Relaxed structures: P63/mmc Ti2AlC(0001) on F-43m CdS(110)

12 cells of Ti2AlC(0001) on 4 of CdS(110), with [11-20] along [001]; the film is strained by +4.5% and −4.0% in the plane and +0.0% along its normal. The learned potential PET-MAD placed the film on the substrate, for up to three pairs of terminations. DFT then relaxed up to 6 Å on each side of the interface, with the rest of the substrate held and the rest of the film rigid, and the same atoms of each slab alone.

The interface (24 Al, 24 C, 44 Cd, 44 S and 48 Ti atoms), relaxed in r2SCAN+rVV10:
184
Lattice="0 5.862 0 -16.5803 0 0 0 0 48" pbc="T T F"
S -14.5 1.59 6.831
S -10.355 1.59 6.831
S -6.21 1.59 6.831
S -2.065 1.59 6.831
Cd -16.574 0.443 7.48
Cd -12.428 0.443 7.48
Cd -8.283 0.443 7.48
Cd -4.138 0.443 7.48
Cd -14.503 2.965 8.928
Cd -10.358 2.965 8.928
Cd -6.213 2.965 8.928
Cd -2.067 2.965 8.928
S -16.575 4.418 9.097
S -12.43 4.418 9.097
S -8.285 4.418 9.097
S -4.14 4.418 9.097
S -14.504 1.511 11.068
S -10.359 1.511 11.068
S -6.214 1.511 11.068
S -2.069 1.511 11.068
Cd -16.577 0.048 11.162
Cd -12.432 0.048 11.162
Cd -8.287 0.048 11.162
Cd -4.142 0.048 11.162
Cd -14.508 2.931 13.173
Cd -10.363 2.931 13.173
Cd -6.218 2.931 13.173
Cd -2.072 2.931 13.173
S -12.435 4.396 13.173
S -8.29 4.396 13.173
S -4.145 4.396 13.173
S 0 4.396 13.173
Cd -12.435 0 15.245
Cd -8.29 0 15.245
Cd -4.145 0 15.245
Cd 0 0 15.245
S -14.508 1.466 15.245
S -10.363 1.466 15.245
S -6.218 1.466 15.245
S -2.072 1.466 15.245
Cd -14.508 2.931 17.318
Cd -10.363 2.931 17.318
Cd -6.218 2.931 17.318
Cd -2.072 2.931 17.318
S -12.435 4.396 17.318
S -8.29 4.396 17.318
S -4.145 4.396 17.318
S 0 4.396 17.318
Cd -12.435 0 19.39
Cd -8.29 0 19.39
Cd -4.145 0 19.39
Cd 0 0 19.39
S -14.508 1.466 19.39
S -10.363 1.466 19.39
S -6.218 1.466 19.39
S -2.072 1.466 19.39
Cd -14.508 2.931 21.463
Cd -10.363 2.931 21.463
Cd -6.218 2.931 21.463
Cd -2.072 2.931 21.463
S -12.435 4.396 21.463
S -8.29 4.396 21.463
S -4.145 4.396 21.463
S 0 4.396 21.463
Cd -4.205 0.072 23.434
Cd -16.553 0.015 23.5
Cd -12.316 0.045 23.466
Cd -8.383 0.095 23.47
S -14.467 1.421 23.529
S -2.076 1.425 23.511
S -6.254 1.511 23.581
S -10.379 1.62 23.67
S -0.001 4.207 25.381
S -8.383 4.291 25.38
Cd -14.383 2.939 25.51
Cd -2.2 2.954 25.472
S -4.159 4.569 25.537
Cd -6.193 3.031 25.607
S -12.415 4.52 25.553
Cd -10.471 2.912 26.009
Cd -8.141 5.279 27.632
Cd -0.067 5.447 27.568
Cd -13.655 5.515 27.563
Cd -2.989 5.508 27.575
S -10.613 1.175 28.001
S -6.205 2.417 28.107
S -13.735 2.567 28.095
S -2.514 2.553 28.058
Ti -12.629 1.109 29.817
Ti -1.626 1.068 29.813
Ti -15.401 2.554 29.845
Ti -4.37 2.552 29.806
Ti -1.618 4.017 29.834
Ti -7.115 1.075 29.896
Ti -9.947 2.593 29.856
Ti -12.691 4.008 29.873
Ti -7.133 4.004 29.917
Ti -9.919 5.496 29.861
Ti -15.422 5.482 29.958
Ti -4.419 5.473 29.977
C -14.49 1.103 30.994
C -8.998 1.107 30.967
C -3.456 1.083 30.988
C -0.697 2.548 30.957
C -11.731 2.562 30.985
C -14.49 4.004 31.008
C -8.973 4.033 31.009
C -3.451 4.015 30.993
C -11.729 5.491 30.98
C -6.231 5.478 31.038
C -0.686 5.478 31.006
C -6.223 2.542 31.072
Ti -16.353 1.102 32.144
Ti -10.816 1.094 32.15
Ti -2.524 2.546 32.133
Ti -2.512 5.484 32.148
Ti -5.282 1.093 32.177
Ti -13.558 2.546 32.161
Ti -8.07 2.558 32.156
Ti -16.353 4.001 32.153
Ti -10.811 4.027 32.155
Ti -5.291 4.001 32.175
Ti -13.547 5.497 32.151
Ti -8.066 5.499 32.16
Al -12.593 1.088 34.414
Al -7.066 1.088 34.414
Al -1.539 1.088 34.414
Al -15.356 2.554 34.414
Al -9.829 2.554 34.414
Al -4.302 2.554 34.414
Al -12.593 4.019 34.414
Al -7.066 4.019 34.414
Al -1.539 4.019 34.414
Al -15.356 5.485 34.414
Al -9.829 5.485 34.414
Al -4.302 5.485 34.414
Ti -16.305 1.09 36.666
Ti -10.779 1.09 36.666
Ti -5.252 1.09 36.666
Ti -13.542 2.555 36.666
Ti -8.015 2.555 36.666
Ti -2.488 2.555 36.666
Ti -16.305 4.021 36.666
Ti -10.779 4.021 36.666
Ti -5.252 4.021 36.666
Ti -13.542 5.486 36.666
Ti -8.015 5.486 36.666
Ti -2.488 5.486 36.666
C -14.465 1.089 37.812
C -8.938 1.089 37.812
C -3.411 1.089 37.812
C -11.701 2.554 37.812
C -6.174 2.554 37.812
C -0.648 2.554 37.812
C -14.465 4.019 37.812
C -8.938 4.019 37.812
C -3.411 4.019 37.812
C -11.701 5.485 37.812
C -6.174 5.485 37.812
C -0.648 5.485 37.812
Ti -12.629 1.09 38.969
Ti -7.103 1.09 38.969
Ti -1.576 1.09 38.969
Ti -15.393 2.555 38.969
Ti -9.866 2.555 38.969
Ti -4.339 2.555 38.969
Ti -12.629 4.021 38.969
Ti -7.103 4.021 38.969
Ti -1.576 4.021 38.969
Ti -15.393 5.486 38.969
Ti -9.866 5.486 38.969
Ti -4.339 5.486 38.969
Al -16.351 1.092 41.206
Al -10.824 1.092 41.206
Al -5.297 1.092 41.206
Al -13.587 2.557 41.206
Al -8.06 2.557 41.206
Al -2.534 2.557 41.206
Al -16.351 4.023 41.206
Al -10.824 4.023 41.206
Al -5.297 4.023 41.206
Al -13.587 5.488 41.206
Al -8.06 5.488 41.206
Al -2.534 5.488 41.206

The strained slab of P63/mmc Ti2AlC(0001) alone (24 Al, 24 C and 48 Ti atoms), relaxed in r2SCAN+rVV10:
96
Lattice="0 5.862 0 -16.5803 0 0 0 0 25.6" pbc="T T F"
Ti -12.706 1.075 7.13
Ti -7.179 1.075 7.13
Ti -1.652 1.075 7.13
Ti -15.469 2.54 7.13
Ti -9.943 2.54 7.13
Ti -4.416 2.54 7.13
Ti -12.706 4.006 7.13
Ti -7.179 4.006 7.13
Ti -1.652 4.006 7.13
Ti -15.469 5.471 7.13
Ti -9.943 5.471 7.13
Ti -4.416 5.471 7.13
C -14.538 1.075 8.244
C -9.011 1.075 8.244
C -3.484 1.075 8.243
C -11.775 2.54 8.244
C -6.248 2.54 8.244
C -0.721 2.54 8.244
C -14.538 4.006 8.244
C -9.011 4.006 8.244
C -3.484 4.006 8.244
C -11.775 5.471 8.244
C -6.248 5.471 8.244
C -0.721 5.471 8.244
Ti -16.377 1.075 9.42
Ti -10.85 1.075 9.42
Ti -5.324 1.075 9.42
Ti -13.614 2.54 9.42
Ti -8.087 2.54 9.42
Ti -2.56 2.54 9.42
Ti -16.377 4.006 9.42
Ti -10.85 4.006 9.42
Ti -5.324 4.006 9.42
Ti -13.614 5.471 9.42
Ti -8.087 5.471 9.42
Ti -2.56 5.471 9.42
Al -12.627 1.075 11.679
Al -7.1 1.075 11.679
Al -1.573 1.075 11.679
Al -15.39 2.54 11.679
Al -9.863 2.54 11.679
Al -4.336 2.54 11.679
Al -12.627 4.006 11.679
Al -7.1 4.006 11.679
Al -1.573 4.006 11.679
Al -15.39 5.471 11.679
Al -9.863 5.471 11.679
Al -4.336 5.471 11.679
Ti -16.339 1.076 13.93
Ti -10.813 1.076 13.93
Ti -5.286 1.076 13.93
Ti -13.576 2.542 13.93
Ti -8.049 2.542 13.93
Ti -2.522 2.542 13.93
Ti -16.339 4.007 13.93
Ti -10.813 4.007 13.93
Ti -5.286 4.007 13.93
Ti -13.576 5.473 13.93
Ti -8.049 5.473 13.93
Ti -2.522 5.473 13.93
C -14.499 1.075 15.077
C -8.972 1.075 15.077
C -3.445 1.075 15.077
C -11.735 2.54 15.077
C -6.208 2.54 15.077
C -0.682 2.54 15.077
C -14.499 4.006 15.077
C -8.972 4.006 15.077
C -3.445 4.006 15.077
C -11.735 5.471 15.077
C -6.208 5.471 15.077
C -0.682 5.471 15.077
Ti -12.663 1.076 16.234
Ti -7.137 1.076 16.234
Ti -1.61 1.076 16.234
Ti -15.427 2.542 16.234
Ti -9.9 2.542 16.234
Ti -4.373 2.542 16.234
Ti -12.663 4.007 16.234
Ti -7.137 4.007 16.234
Ti -1.61 4.007 16.234
Ti -15.427 5.473 16.234
Ti -9.9 5.473 16.234
Ti -4.373 5.473 16.234
Al -16.385 1.078 18.471
Al -10.858 1.078 18.471
Al -5.331 1.078 18.471
Al -13.621 2.543 18.471
Al -8.094 2.543 18.471
Al -2.568 2.543 18.471
Al -16.385 4.009 18.471
Al -10.858 4.009 18.471
Al -5.331 4.009 18.471
Al -13.621 5.474 18.471
Al -8.094 5.474 18.471
Al -2.568 5.474 18.471
